Relaxed structures from a DFT study of a vacancy of F in CaF2 (Fm-3m)

They can include metastable forms and reference structures, such as a clean host or a free molecule. Learned potentials proposed many of the starting structures, and made any amorphous part.

A periodic cell (Ca40F79, charge +1), relaxed in HSE06:
119
Lattice="-5.4676 8.2014 8.2014 -8.2014 8.2014 -5.4676 -8.2014 -5.4676 8.2014" pbc="T T T"
Ca -8.205 8.174 -5.437
F -6.833 6.832 -4.095
Ca -8.202 5.472 -2.73
F -6.833 4.107 -1.37
F -4.099 4.102 -1.365
F -9.669 6.843 -1.359
F -6.871 6.84 -1.362
F -9.57 9.573 -1.362
Ca -2.759 2.73 0.027
Ca -8.205 2.765 -0.027
Ca -10.952 5.47 0.01
Ca -5.477 5.47 0.001
Ca -8.216 8.205 0.003
Ca -10.902 10.973 0.008
F -6.86 1.391 1.354
F -4.123 1.352 1.394
F -1.386 1.361 1.384
F -12.324 4.128 1.352
F -9.587 4.118 1.361
F -6.841 4.108 1.37
F -4.114 4.09 1.375
F -9.569 6.84 1.371
F -6.836 6.85 1.371
F -12.287 6.866 1.405
F -12.247 9.611 1.409
F -9.54 9.583 1.381
F -12.289 12.319 1.369
Ca -2.751 0.011 2.736
Ca -5.465 2.729 2.731
Ca -10.961 2.762 2.73
Ca -13.665 5.466 2.728
Ca -8.205 5.457 2.732
Ca -10.902 8.21 2.771
Ca -13.641 10.962 2.76
F -15.036 6.835 3.996
F -4.359 -1.358 4.108
F -6.835 1.102 4.102
F -12.3 1.37 4.101
F -9.586 1.379 4.072
F -4.086 1.406 4.131
F -6.835 3.996 4.1
F -15.042 4.104 4.107
F -12.315 4.109 4.089
F -9.57 4.097 4.101
F -4.101 4.146 4.097
F -12.301 6.831 4.145
F -9.567 6.825 4.111
F -6.831 6.789 4.099
F -15.024 9.558 4.094
F -12.289 9.571 4.117
F -9.549 9.574 4.117
F -15.005 12.302 4.1
F -12.25 12.311 4.109
F -15.039 15.032 4.115
Ca -10.925 0.004 5.47
Ca -13.679 2.735 5.469
Ca -8.204 2.715 5.47
Ca -16.407 5.466 5.457
Ca -10.937 5.456 5.481
Ca -5.457 5.469 5.469
Ca -13.659 8.204 5.468
Ca -8.221 8.165 5.482
Ca -16.374 10.912 5.453
Ca -10.918 10.934 5.479
Ca -5.362 0.109 5.576
F -6.834 -1.364 6.568
F -9.585 -1.394 6.845
F -9.556 1.343 6.81
F -12.305 1.358 6.824
F -15.038 4.105 6.849
F -12.305 4.097 6.829
F -9.561 4.076 6.821
F -6.822 4.095 6.823
F -17.769 6.846 6.825
F -15.033 6.833 6.789
F -9.577 6.818 6.844
F -6.829 6.821 6.835
F -17.779 9.579 6.817
F -15.031 9.57 6.821
F -12.299 9.565 6.839
F -17.749 12.291 6.81
F -15.039 12.317 6.83
F -6.859 -4.114 6.857
F -6.805 1.387 6.853
F -12.304 6.831 6.941
F -9.579 9.555 6.859
Ca -8.204 0.003 8.182
Ca -10.934 2.706 8.173
Ca -13.68 5.455 8.205
Ca -8.172 5.454 8.177
Ca -16.423 8.217 8.165
Ca -10.934 8.205 8.223
Ca -19.135 10.957 8.205
F -9.561 1.354 9.543
F -12.275 4.082 9.548
F -9.524 4.059 9.526
F -15.044 6.861 9.528
F -15.076 9.612 9.526
F -9.57 -1.366 9.564
F -12.305 1.363 9.564
F -15.017 4.115 9.582
F -9.547 6.81 9.557
F -17.751 6.852 9.573
F -20.5 9.573 9.565
F -17.78 9.593 9.554
F -12.297 6.837 9.832
Ca -10.831 5.367 10.833
Ca -13.77 8.303 10.828
Ca -10.938 0.014 10.923
Ca -13.68 2.739 10.922
Ca -16.375 5.463 10.93
Ca -19.119 8.213 10.934
F -12.304 1.474 12.298
F -15.044 4.061 12.327
F -12.297 4.366 12.303
F -17.66 6.834 12.301
F -14.773 6.822 12.289
Ca -13.77 5.362 13.77
F -15.075 4.059 15.079

A periodic cell (Ca40F79, net moment 1 μB), relaxed in HSE06:
119
Lattice="-5.4676 8.2014 8.2014 -8.2014 8.2014 -5.4676 -8.2014 -5.4676 8.2014" pbc="T T T"
Ca -8.203 8.197 -5.463
F -6.834 6.834 -4.1
Ca -8.201 5.469 -2.733
F -6.834 4.102 -1.368
F -4.101 4.1 -1.367
F -9.576 6.835 -1.367
F -6.836 6.835 -1.367
F -9.566 9.569 -1.365
Ca -8.203 2.739 -0.005
Ca -2.738 2.732 0.005
Ca -10.94 5.469 -0.001
Ca -5.468 5.468 0
Ca -8.201 8.202 0
Ca -10.929 10.941 0.002
F -6.841 1.374 1.361
F -4.104 1.364 1.371
F -1.369 1.365 1.372
F -12.306 4.105 1.363
F -9.571 4.106 1.364
F -6.835 4.103 1.366
F -4.103 4.098 1.368
F -12.295 6.842 1.374
F -9.566 6.837 1.367
F -6.833 6.837 1.367
F -12.289 9.579 1.377
F -9.561 9.571 1.369
F -12.3 12.306 1.367
Ca -2.738 0 2.735
Ca -10.94 2.739 2.731
Ca -5.468 2.73 2.734
Ca -13.67 5.469 2.729
Ca -8.201 5.467 2.732
Ca -10.929 8.204 2.739
Ca -13.664 10.939 2.737
F -4.12 -1.366 4.101
F -6.834 1.347 4.1
F -12.303 1.368 4.1
F -9.575 1.373 4.092
F -4.094 1.375 4.107
F -15.037 4.101 4.102
F -12.304 4.102 4.097
F -9.568 4.102 4.098
F -6.834 4.091 4.099
F -4.1 4.105 4.1
F -15.036 6.834 4.091
F -12.302 6.834 4.105
F -9.568 6.834 4.101
F -6.834 6.83 4.1
F -15.034 9.566 4.099
F -12.3 9.569 4.104
F -9.567 9.57 4.103
F -15.029 12.302 4.1
F -12.295 12.304 4.102
F -15.035 15.034 4.102
Ca -10.931 -0.001 5.466
Ca -5.45 0.017 5.484
Ca -13.669 2.734 5.467
Ca -8.2 2.728 5.465
Ca -16.402 5.467 5.466
Ca -10.936 5.466 5.467
Ca -5.466 5.467 5.466
Ca -13.667 8.2 5.467
Ca -8.205 8.196 5.47
Ca -16.398 10.93 5.463
Ca -10.933 10.935 5.469
F -6.841 -4.106 6.841
F -9.574 -1.375 6.84
F -6.834 -1.367 6.813
F -12.301 1.365 6.832
F -9.565 1.362 6.829
F -6.827 1.372 6.839
F -15.034 4.101 6.836
F -12.302 4.1 6.831
F -9.567 4.096 6.828
F -6.832 4.099 6.832
F -17.769 6.835 6.833
F -15.035 6.834 6.829
F -12.302 6.833 6.843
F -9.57 6.831 6.834
F -6.834 6.83 6.834
F -17.771 9.568 6.831
F -15.035 9.568 6.829
F -12.303 9.568 6.834
F -9.572 9.566 6.838
F -17.763 12.296 6.827
F -15.035 12.304 6.832
Ca -8.2 -0.002 8.196
Ca -10.933 2.728 8.195
Ca -13.668 5.467 8.204
Ca -8.197 5.464 8.196
Ca -16.406 8.204 8.195
Ca -10.937 8.2 8.206
Ca -19.138 10.94 8.2
F -9.568 -1.369 9.569
F -12.302 1.364 9.567
F -9.567 1.361 9.563
F -15.032 4.103 9.57
F -12.294 4.093 9.56
F -9.556 4.088 9.556
F -17.768 6.838 9.569
F -15.041 6.841 9.56
F -12.302 6.834 9.587
F -9.562 6.827 9.562
F -20.504 9.568 9.567
F -17.774 9.572 9.565
F -15.047 9.58 9.556
Ca -10.936 0 10.933
Ca -13.668 2.737 10.934
Ca -16.396 5.468 10.935
Ca -10.918 5.451 10.918
Ca -19.134 8.203 10.935
Ca -13.685 8.218 10.917
F -12.302 1.376 12.3
F -15.041 4.093 12.308
F -12.302 4.121 12.301
F -17.759 6.835 12.302
F -15.015 6.834 12.301
Ca -13.685 5.451 13.685
F -15.047 4.089 15.047

A periodic cell (Ca40F79, charge -1), relaxed in HSE06:
119
Lattice="-5.4676 8.2014 8.2014 -8.2014 8.2014 -5.4676 -8.2014 -5.4676 8.2014" pbc="T T T"
F -6.834 6.835 -4.101
F -6.834 4.101 -1.367
F -4.107 4.103 -1.367
F -9.516 6.832 -1.37
F -6.812 6.832 -1.37
F -9.561 9.566 -1.364
Ca -8.203 2.725 0.008
Ca -2.723 2.733 -0.01
Ca -10.936 5.466 -0.004
Ca -5.461 5.467 0.001
Ca -8.194 8.199 -0.003
Ca -10.945 10.922 0.001
F -6.829 1.378 1.355
F -4.086 1.376 1.352
F -1.355 1.37 1.373
F -12.288 4.087 1.375
F -9.557 4.108 1.369
F -6.829 4.106 1.363
F -4.094 4.104 1.363
F -12.29 6.829 1.367
F -9.561 6.838 1.364
F -6.831 6.831 1.362
F -12.288 9.586 1.384
F -9.564 9.563 1.361
F -12.31 12.308 1.365
Ca -2.734 -0.003 2.732
Ca -10.925 2.725 2.733
Ca -5.466 2.726 2.733
Ca -13.668 5.467 2.726
Ca -8.198 5.475 2.733
Ca -10.945 8.203 2.72
Ca -13.676 10.926 2.724
Ca -8.156 -0.045 2.78
F -3.988 -1.373 4.094
F -12.309 1.368 4.102
F -9.58 1.381 4.107
F -4.088 1.367 4.094
F -6.835 1.476 4.1
F -15.03 4.098 4.105
F -12.296 4.098 4.103
F -9.567 4.11 4.094
F -6.834 4.149 4.098
F -4.099 4.084 4.101
F -15.036 6.833 4.148
F -12.301 6.836 4.083
F -9.568 6.841 4.094
F -6.836 6.851 4.099
F -15.041 9.571 4.103
F -12.31 9.567 4.106
F -9.58 9.57 4.095
F -15.034 12.304 4.102
F -12.321 12.299 4.097
F -15.028 15.036 4.095
Ca -8.156 -2.687 5.422
Ca -5.513 -0.047 5.42
Ca -10.931 0.002 5.469
Ca -13.662 2.735 5.466
Ca -8.201 2.733 5.466
Ca -16.399 5.467 5.474
Ca -10.934 5.474 5.459
Ca -5.471 5.468 5.465
Ca -13.673 8.2 5.467
Ca -8.196 8.215 5.465
Ca -16.412 10.941 5.468
Ca -10.943 10.935 5.464
Ca -13.667 13.668 5.466
F -6.829 -4.112 6.845
F -9.58 -1.36 6.847
F -12.3 1.372 6.839
F -9.576 1.382 6.849
F -6.84 1.376 6.843
F -15.033 4.096 6.83
F -12.301 4.103 6.829
F -9.574 4.113 6.825
F -6.839 4.103 6.837
F -17.769 6.828 6.84
F -12.301 6.836 6.785
F -9.566 6.842 6.823
F -6.836 6.829 6.831
F -17.767 9.558 6.841
F -15.037 9.565 6.828
F -12.308 9.571 6.831
F -9.576 9.577 6.823
F -17.757 12.287 6.839
F -15.028 12.297 6.834
F -6.835 -1.367 6.944
F -15.037 6.833 6.85
Ca -8.203 -5.458 8.192
Ca -8.201 -0.001 8.199
Ca -10.933 2.745 8.212
Ca -13.665 5.471 8.208
Ca -8.21 5.469 8.206
Ca -16.397 8.199 8.215
Ca -10.935 8.202 8.201
Ca -19.136 10.936 8.201
F -12.301 6.837 9.458
F -9.567 -1.373 9.577
F -12.301 1.362 9.569
F -9.574 1.358 9.58
F -15.041 4.092 9.558
F -12.304 4.092 9.558
F -9.55 4.083 9.55
F -17.782 6.83 9.569
F -15.048 6.831 9.566
F -9.556 6.839 9.552
F -20.509 9.566 9.571
F -17.778 9.558 9.577
F -15.053 9.586 9.551
Ca -10.934 -0.008 10.941
Ca -13.665 2.741 10.937
Ca -16.402 5.47 10.937
Ca -19.144 8.199 10.935
Ca -10.978 5.513 10.98
F -12.301 1.319 12.303
F -12.301 3.992 12.304
F -15.048 4.099 12.297
F -17.821 6.837 12.304
F -15.147 6.839 12.305
F -15.053 4.084 15.053

A periodic cell (Ca40F79, charge +1), relaxed in DD-r2SCAN (45.6% exact exchange):
119
Lattice="-5.4035 8.1053 8.1053 -8.1053 8.1053 -5.4035 -8.1053 -5.4035 8.1053" pbc="T T T"
Ca -8.111 8.078 -5.374
F -6.754 6.75 -4.047
Ca -8.108 5.408 -2.697
F -6.754 4.059 -1.355
F -4.05 4.053 -1.348
F -9.544 6.761 -1.344
F -6.785 6.76 -1.346
F -9.46 9.46 -1.347
Ca -8.111 2.731 -0.028
Ca -2.73 2.696 0.028
Ca -10.825 5.406 0.007
Ca -5.413 5.405 0
Ca -8.119 8.108 0.003
Ca -10.775 10.843 0.007
F -6.781 1.371 1.338
F -12.182 4.078 1.335
F -9.475 4.069 1.344
F -4.077 1.335 1.376
F -1.37 1.344 1.367
F -4.067 4.043 1.359
F -6.761 4.055 1.353
F -12.145 6.784 1.383
F -9.46 6.758 1.354
F -6.758 6.766 1.355
F -12.103 9.5 1.395
F -9.431 9.469 1.364
F -12.145 12.174 1.353
Ca -2.72 0.007 2.704
Ca -10.835 2.729 2.696
Ca -5.403 2.695 2.701
Ca -13.509 5.402 2.695
Ca -8.109 5.394 2.7
Ca -10.775 8.113 2.737
Ca -13.483 10.833 2.728
F -9.474 1.361 4.024
F -12.172 4.06 4.043
F -4.053 4.085 4.049
F -14.861 6.754 3.965
F -14.848 9.444 4.043
F -4.294 -1.346 4.058
F -6.755 1.107 4.053
F -12.155 1.353 4.053
F -4.04 1.383 4.083
F -9.459 4.046 4.052
F -6.756 3.965 4.052
F -14.866 4.055 4.055
F -9.457 6.742 4.063
F -6.753 6.72 4.05
F -12.159 6.75 4.085
F -12.145 9.458 4.069
F -9.436 9.461 4.068
F -14.835 12.158 4.053
F -12.115 12.167 4.062
F -14.868 14.854 4.066
Ca -10.798 0.001 5.404
Ca -13.519 2.701 5.405
Ca -8.107 2.683 5.403
Ca -16.215 5.402 5.394
Ca -10.811 5.391 5.414
Ca -5.395 5.404 5.402
Ca -13.5 8.104 5.404
Ca -8.127 8.069 5.418
Ca -16.184 10.782 5.388
Ca -10.792 10.807 5.414
Ca -5.298 0.107 5.511
F -6.756 -1.35 6.51
F -12.16 1.339 6.743
F -9.443 1.326 6.73
F -9.45 4.029 6.739
F -6.743 4.043 6.742
F -17.562 6.765 6.742
F -14.858 6.752 6.72
F -17.573 9.468 6.737
F -14.855 9.456 6.739
F -17.545 12.146 6.729
F -14.868 12.171 6.749
F -6.781 -4.065 6.775
F -9.474 -1.38 6.765
F -6.726 1.367 6.771
F -12.162 4.047 6.752
F -14.863 4.056 6.766
F -12.161 6.75 6.843
F -9.468 6.737 6.766
F -6.749 6.739 6.754
F -9.469 9.442 6.777
F -6.799 9.411 6.8
F -12.156 9.453 6.76
Ca -8.107 -0.001 8.087
Ca -10.806 2.672 8.075
Ca -13.52 5.393 8.11
Ca -8.079 5.388 8.08
Ca -16.232 8.12 8.069
Ca -10.809 8.106 8.125
Ca -18.915 10.826 8.106
F -9.459 -1.351 9.449
F -9.45 1.336 9.432
F -12.134 4.034 9.437
F -9.413 4.006 9.41
F -9.439 6.729 9.445
F -14.869 6.78 9.422
F -17.574 9.478 9.442
F -14.904 9.502 9.411
F -12.162 1.349 9.451
F -14.844 4.065 9.468
F -17.542 6.77 9.461
F -20.262 9.462 9.453
F -12.157 6.754 9.697
Ca -10.705 5.3 10.704
Ca -13.612 8.207 10.7
Ca -10.811 0.011 10.795
Ca -13.52 2.706 10.796
Ca -16.186 5.4 10.803
Ca -18.898 8.115 10.807
F -14.617 6.745 12.148
F -12.161 1.439 12.153
F -14.869 4.019 12.183
F -12.157 4.294 12.158
F -17.468 6.753 12.156
Ca -13.612 5.296 13.611

A periodic cell (Ca40F79, net moment 1 μB), relaxed in DD-r2SCAN (45.6% exact exchange):
119
Lattice="-5.4035 8.1053 8.1053 -8.1053 8.1053 -5.4035 -8.1053 -5.4035 8.1053" pbc="T T T"
Ca -8.107 8.101 -5.399
F -6.755 6.754 -4.051
Ca -8.106 5.405 -2.701
F -6.755 4.054 -1.351
F -4.053 4.052 -1.35
F -9.46 6.755 -1.35
F -6.755 6.755 -1.35
F -9.455 9.457 -1.349
Ca -8.107 2.706 -0.004
Ca -2.706 2.7 0.005
Ca -10.81 5.405 0
Ca -5.404 5.404 0.001
Ca -8.105 8.106 0.001
Ca -10.802 10.812 0.002
F -6.761 1.356 1.346
F -12.161 4.056 1.348
F -9.458 4.057 1.35
F -4.056 1.348 1.355
F -1.353 1.35 1.355
F -6.755 4.054 1.351
F -4.055 4.051 1.352
F -12.153 6.761 1.357
F -9.455 6.756 1.352
F -6.754 6.756 1.351
F -12.147 9.466 1.36
F -9.451 9.458 1.353
F -12.157 12.161 1.351
Ca -2.705 0 2.704
Ca -10.812 2.706 2.7
Ca -5.405 2.699 2.703
Ca -13.51 5.405 2.699
Ca -8.105 5.403 2.701
Ca -10.802 8.107 2.706
Ca -13.506 10.811 2.705
F -9.462 1.356 4.046
F -14.86 6.754 4.049
F -4.061 -1.35 4.053
F -6.755 1.342 4.053
F -12.159 1.352 4.053
F -4.048 1.357 4.059
F -6.755 4.048 4.052
F -14.861 4.053 4.054
F -12.16 4.054 4.051
F -9.457 4.053 4.051
F -4.053 4.055 4.053
F -12.158 6.754 4.055
F -9.456 6.754 4.054
F -6.755 6.752 4.053
F -14.858 9.454 4.051
F -12.157 9.457 4.056
F -9.455 9.457 4.055
F -14.856 12.158 4.053
F -12.155 12.16 4.054
F -14.86 14.858 4.054
Ca -10.805 -0.001 5.403
Ca -5.388 0.015 5.419
Ca -13.509 2.702 5.404
Ca -8.105 2.698 5.402
Ca -16.211 5.403 5.404
Ca -10.808 5.402 5.404
Ca -5.403 5.403 5.403
Ca -13.508 8.104 5.404
Ca -8.109 8.101 5.406
Ca -16.207 10.803 5.401
Ca -10.806 10.807 5.405
F -6.755 -1.351 6.746
F -17.557 12.153 6.748
F -6.761 -4.057 6.76
F -9.462 -1.358 6.759
F -12.158 1.349 6.753
F -9.454 1.347 6.751
F -6.748 1.355 6.759
F -9.456 4.05 6.751
F -14.859 4.053 6.756
F -12.158 4.052 6.753
F -6.753 4.051 6.753
F -17.562 6.756 6.754
F -14.86 6.754 6.752
F -12.158 6.754 6.759
F -9.458 6.752 6.755
F -6.754 6.751 6.754
F -17.563 9.457 6.752
F -14.86 9.456 6.751
F -12.159 9.456 6.755
F -9.46 9.455 6.757
F -14.86 12.16 6.753
Ca -8.105 -0.002 8.102
Ca -10.806 2.697 8.101
Ca -13.509 5.403 8.108
Ca -8.102 5.401 8.101
Ca -16.214 8.108 8.101
Ca -10.809 8.104 8.109
Ca -18.914 10.811 8.105
F -9.447 4.042 9.446
F -14.869 9.466 9.447
F -9.457 -1.352 9.457
F -12.158 1.349 9.455
F -9.456 1.347 9.453
F -12.152 4.047 9.451
F -14.857 4.054 9.458
F -9.451 6.748 9.452
F -17.56 6.757 9.457
F -14.864 6.761 9.45
F -12.158 6.754 9.465
F -20.264 9.457 9.456
F -17.565 9.459 9.455
Ca -10.808 0 10.806
Ca -13.509 2.704 10.807
Ca -16.206 5.404 10.808
Ca -10.792 5.388 10.792
Ca -18.911 8.107 10.807
Ca -13.524 8.121 10.792
F -12.158 1.355 12.157
F -14.864 4.047 12.164
F -12.158 4.061 12.158
F -17.557 6.755 12.158
F -14.851 6.754 12.158
Ca -13.524 5.388 13.524
F -14.869 4.043 14.87

A periodic cell (Ca40F79, charge -1), relaxed in DD-r2SCAN (45.6% exact exchange):
119
Lattice="-5.4035 8.1053 8.1053 -8.1053 8.1053 -5.4035 -8.1053 -5.4035 8.1053" pbc="T T T"
F -6.754 6.755 -4.052
F -6.754 4.053 -1.35
F -4.06 4.054 -1.35
F -9.405 6.752 -1.353
F -6.734 6.752 -1.353
F -9.448 9.454 -1.348
Ca -8.106 2.693 0.01
Ca -2.691 2.703 -0.009
Ca -10.806 5.401 -0.002
Ca -5.398 5.403 0.002
Ca -8.099 8.103 -0.002
Ca -10.817 10.794 0.001
F -6.749 1.362 1.339
F -4.038 1.361 1.336
F -6.75 4.059 1.348
F -4.047 4.056 1.348
F -9.449 6.757 1.349
F -6.752 6.75 1.346
F -9.455 9.45 1.345
F -12.166 12.161 1.35
F -1.34 1.354 1.355
F -12.143 4.038 1.361
F -9.445 4.057 1.354
F -12.146 6.748 1.353
F -12.15 9.468 1.363
Ca -8.062 -0.043 2.747
Ca -2.701 -0.002 2.7
Ca -10.796 2.692 2.703
Ca -5.402 2.696 2.701
Ca -13.507 5.403 2.696
Ca -8.102 5.41 2.702
Ca -10.817 8.106 2.689
Ca -13.517 10.798 2.693
F -3.933 -1.356 4.048
F -4.04 1.353 4.046
F -9.455 4.062 4.049
F -12.157 6.756 4.039
F -9.456 6.761 4.047
F -9.469 9.457 4.048
F -14.851 14.86 4.048
F -12.166 1.352 4.054
F -9.468 1.364 4.061
F -6.755 1.468 4.053
F -14.855 4.05 4.059
F -12.152 4.049 4.056
F -4.052 4.039 4.054
F -6.755 4.1 4.051
F -14.86 6.753 4.1
F -6.756 6.769 4.052
F -14.865 9.46 4.058
F -12.166 9.455 4.056
F -14.86 12.16 4.055
F -12.177 12.155 4.05
Ca -8.062 -2.657 5.361
Ca -10.805 0.002 5.406
Ca -5.447 -0.045 5.359
Ca -13.503 2.703 5.403
Ca -8.106 2.702 5.404
Ca -16.207 5.403 5.41
Ca -10.806 5.41 5.397
Ca -5.407 5.404 5.402
Ca -13.513 8.104 5.404
Ca -8.099 8.119 5.4
Ca -16.219 10.813 5.407
Ca -10.815 10.807 5.401
Ca -13.507 13.508 5.403
F -12.157 4.054 6.749
F -9.462 4.065 6.749
F -12.157 6.756 6.707
F -9.453 6.762 6.744
F -9.462 9.465 6.744
F -6.749 -4.064 6.766
F -9.468 -1.343 6.768
F -12.157 1.357 6.76
F -9.466 1.366 6.77
F -6.761 1.361 6.765
F -14.857 4.048 6.751
F -6.76 4.058 6.758
F -17.561 6.748 6.761
F -14.862 6.753 6.769
F -6.756 6.752 6.753
F -17.558 9.445 6.762
F -14.862 9.454 6.752
F -12.163 9.459 6.75
F -17.549 12.143 6.76
F -14.851 12.153 6.755
F -6.755 -1.351 6.872
Ca -8.106 -5.394 8.097
Ca -8.106 0 8.106
Ca -10.806 2.713 8.117
Ca -13.506 5.406 8.111
Ca -8.114 5.406 8.111
Ca -16.205 8.102 8.119
Ca -10.806 8.107 8.105
Ca -18.912 10.807 8.107
F -12.156 6.757 9.34
F -14.867 4.043 9.447
F -12.161 4.043 9.447
F -9.443 4.042 9.445
F -9.444 6.76 9.442
F -14.871 9.468 9.446
F -9.455 -1.355 9.466
F -12.157 1.345 9.458
F -9.462 1.345 9.469
F -17.575 6.749 9.457
F -14.873 6.75 9.453
F -17.567 9.446 9.465
F -20.268 9.452 9.46
Ca -10.806 -0.007 10.814
Ca -13.506 2.707 10.81
Ca -16.212 5.405 10.809
Ca -18.92 8.102 10.807
Ca -10.848 5.447 10.851
F -12.157 1.304 12.16
F -12.156 3.937 12.161
F -14.873 4.05 12.154
F -17.613 6.756 12.16
F -14.979 6.758 12.161
F -14.871 4.042 14.871

A periodic cell (Ca40F79, charge +1), relaxed in r2SCAN:
119
Lattice="-5.4383 8.1575 8.1575 -8.1575 8.1575 -5.4383 -8.1575 -5.4383 8.1575" pbc="T T T"
Ca -8.163 8.129 -5.408
F -6.797 6.794 -4.073
Ca -8.16 5.443 -2.715
F -6.797 4.084 -1.363
F -4.077 4.078 -1.357
F -9.609 6.805 -1.352
F -6.831 6.803 -1.354
F -9.52 9.521 -1.355
Ca -8.163 2.749 -0.028
Ca -2.747 2.714 0.028
Ca -10.896 5.441 0.007
Ca -5.448 5.44 0
Ca -8.171 8.161 0.003
Ca -10.844 10.913 0.007
F -6.825 1.381 1.346
F -12.261 4.105 1.343
F -4.104 1.343 1.386
F -1.38 1.352 1.377
F -9.537 4.096 1.352
F -6.805 4.083 1.362
F -4.094 4.068 1.368
F -12.222 6.828 1.394
F -9.52 6.802 1.363
F -6.8 6.811 1.364
F -9.491 9.531 1.373
F -12.181 9.561 1.403
F -12.224 12.252 1.361
Ca -2.738 0.007 2.722
Ca -10.905 2.747 2.714
Ca -5.439 2.712 2.718
Ca -13.596 5.437 2.712
Ca -8.162 5.428 2.717
Ca -13.57 10.903 2.745
Ca -10.844 8.165 2.755
F -9.536 1.371 4.05
F -14.957 6.797 3.986
F -4.326 -1.354 4.084
F -6.799 1.109 4.079
F -12.234 1.362 4.078
F -4.065 1.394 4.109
F -6.799 3.986 4.078
F -14.963 4.081 4.083
F -12.252 4.087 4.068
F -9.52 4.073 4.078
F -4.08 4.114 4.075
F -12.237 6.794 4.114
F -9.517 6.786 4.089
F -6.796 6.76 4.076
F -14.944 9.504 4.07
F -12.224 9.519 4.095
F -9.498 9.522 4.095
F -14.93 12.236 4.079
F -12.191 12.245 4.088
F -14.963 14.95 4.092
Ca -10.867 0 5.439
Ca -13.606 2.719 5.44
Ca -8.159 2.699 5.437
Ca -16.319 5.436 5.428
Ca -10.881 5.426 5.449
Ca -5.43 5.439 5.438
Ca -13.587 8.157 5.439
Ca -16.288 10.851 5.423
Ca -10.861 10.876 5.449
Ca -5.333 0.108 5.546
Ca -8.179 8.121 5.453
F -6.799 -1.359 6.547
F -6.825 -4.092 6.819
F -9.536 -1.389 6.809
F -12.238 1.347 6.786
F -9.504 1.334 6.772
F -6.77 1.377 6.815
F -14.958 4.083 6.811
F -12.24 4.073 6.795
F -9.51 4.054 6.783
F -6.786 4.07 6.785
F -17.675 6.808 6.786
F -14.953 6.796 6.76
F -9.529 6.78 6.809
F -6.793 6.783 6.798
F -17.686 9.528 6.78
F -14.95 9.517 6.783
F -12.235 9.513 6.803
F -9.53 9.502 6.821
F -6.842 9.472 6.844
F -17.657 12.224 6.772
F -14.963 12.25 6.792
F -12.239 6.793 6.891
Ca -8.159 -0.001 8.138
Ca -10.876 2.689 8.127
Ca -8.131 5.423 8.132
Ca -16.337 8.172 8.121
Ca -13.606 5.427 8.163
Ca -10.879 8.158 8.178
Ca -19.036 10.897 8.158
F -9.52 -1.36 9.511
F -9.51 1.344 9.492
F -12.24 1.356 9.512
F -9.474 4.033 9.471
F -14.939 4.091 9.53
F -12.212 4.058 9.497
F -17.655 6.814 9.522
F -14.965 6.823 9.481
F -9.499 6.772 9.505
F -20.392 9.522 9.513
F -17.687 9.54 9.502
F -14.999 9.563 9.472
F -12.235 6.797 9.765
Ca -10.774 5.334 10.773
Ca -13.699 8.26 10.769
Ca -10.881 0.011 10.864
Ca -13.606 2.724 10.866
Ca -16.288 5.435 10.873
Ca -19.019 8.168 10.876
F -12.239 1.453 12.232
F -12.235 4.327 12.236
F -17.577 6.796 12.235
F -14.707 6.787 12.226
F -14.965 4.042 12.261
Ca -13.699 5.331 13.698
